Relaxed crystal structures

ZnGaAl2 (P4/mmm), relaxed in r2SCAN+rVV10:
{"group": "P4/mmm", "cell": {"a": 4.006, "c": 3.912}, "sites": [["Zn", "1a", 0, 0, 0], ["Ga", "1c", 0.5, 0.5, 0], ["Al", "2e", 0, 0.5, 0.5]]}

ZnGaAl2 (P4/mmm), relaxed in vdW-DF-cx:
{"group": "P4/mmm", "cell": {"a": 4.059, "c": 3.931}, "sites": [["Zn", "1a", 0, 0, 0], ["Ga", "1c", 0.5, 0.5, 0], ["Al", "2e", 0, 0.5, 0.5]]}

ZnGaAl2 (R3m), relaxed in r2SCAN+rVV10:
{"group": "R3m", "cell": {"a": 2.822, "c": 27.44}, "sites": [["Ga", "3a", 0, 0, 0], ["Al", "3a", 0, 0, 0.752], ["Al", "3a", 0, 0, 0.5028], ["Zn", "3a", 0, 0, 0.2505]]}

CuZn2Ga (Pmm2), relaxed in r2SCAN+rVV10:
{"group": "Pmm2", "cell": {"a": 2.673, "b": 4.54, "c": 4.49}, "sites": [["Cu", "1a", 0, 0, 0], ["Ga", "1c", 0.5, 0, 0.4989], ["Zn", "1b", 0, 0.5, 0.3164], ["Zn", "1d", 0.5, 0.5, 0.8286]]}

Ag2ZnGa (Pmm2), relaxed in r2SCAN+rVV10:
{"group": "Pmm2", "cell": {"a": 2.869, "b": 4.466, "c": 4.969}, "sites": [["Ag", "1a", 0, 0, 0], ["Ga", "1c", 0.5, 0, 0.5128], ["Ag", "1b", 0, 0.5, 0.3545], ["Zn", "1d", 0.5, 0.5, 0.8521]]}

Zn2GaAl (R3m), relaxed in r2SCAN+rVV10:
{"group": "R3m", "cell": {"a": 2.784, "c": 27.422}, "sites": [["Ga", "3a", 0, 0, 0], ["Al", "3a", 0, 0, 0.4203], ["Zn", "3a", 0, 0, 0.8361], ["Zn", "3a", 0, 0, 0.5822]]}

Zn2GaAl (R3m), relaxed in r2SCAN+rVV10:
{"group": "R3m", "cell": {"a": 2.826, "c": 26.582}, "sites": [["Ga", "3a", 0, 0, 0], ["Al", "3a", 0, 0, 0.7527], ["Zn", "3a", 0, 0, 0.5024], ["Zn", "3a", 0, 0, 0.249]]}

Zn2GaAl (R-3m), relaxed in r2SCAN+rVV10:
{"group": "R-3m", "cell": {"a": 2.775, "c": 55.436}, "sites": [["Ga", "6c", 0, 0, 0.6897], ["Zn", "6c", 0, 0, 0.0656], ["Zn", "6c", 0, 0, 0.4383], ["Al", "6c", 0, 0, 0.8123]]}

AgGaAl2 (R-3m), relaxed in r2SCAN+rVV10:
{"group": "R-3m", "cell": {"a": 2.975, "c": 25.658}, "sites": [["Ga", "3a", 0, 0, 0], ["Ag", "3b", 0, 0, 0.5], ["Al", "6c", 0, 0, 0.2506]]}

Zn2GaAl (R-3m), relaxed in r2SCAN+rVV10:
{"group": "R-3m", "cell": {"a": 2.826, "c": 26.657}, "sites": [["Ga", "3a", 0, 0, 0], ["Al", "3b", 0, 0, 0.5], ["Zn", "6c", 0, 0, 0.2491]]}

AgZn2Ga (P-6m2), relaxed in r2SCAN+rVV10:
{"group": "P-6m2", "cell": {"a": 2.904, "c": 8.528}, "sites": [["Ga", "1a", 0, 0, 0], ["Ag", "1b", 0, 0, 0.5], ["Zn", "2h", "1/3", "2/3", 0.2488]]}

MgGaAl2 (P4/mmm), relaxed in r2SCAN+rVV10:
{"group": "P4/mmm", "cell": {"a": 4.06, "c": 4.158}, "sites": [["Mg", "1a", 0, 0, 0], ["Ga", "1c", 0.5, 0.5, 0], ["Al", "2e", 0, 0.5, 0.5]]}

ZnGaAl2 (R-3m), relaxed in r2SCAN+rVV10:
{"group": "R-3m", "cell": {"a": 2.821, "c": 55.463}, "sites": [["Ga", "6c", 0, 0, 0.0239], ["Zn", "6c", 0, 0, 0.7314], ["Al", "6c", 0, 0, 0.4378], ["Al", "6c", 0, 0, 0.1458]]}

ZnGaAl2 (R3m), relaxed in r2SCAN+rVV10:
{"group": "R3m", "cell": {"a": 2.826, "c": 55.049}, "sites": [["Ga", "3a", 0, 0, 0], ["Ga", "3a", 0, 0, 0.0475], ["Zn", "3a", 0, 0, 0.7548], ["Zn", "3a", 0, 0, 0.4599], ["Al", "3a", 0, 0, 0.1665], ["Al", "3a", 0, 0, 0.8747], ["Al", "3a", 0, 0, 0.5834], ["Al", "3a", 0, 0, 0.2916]]}
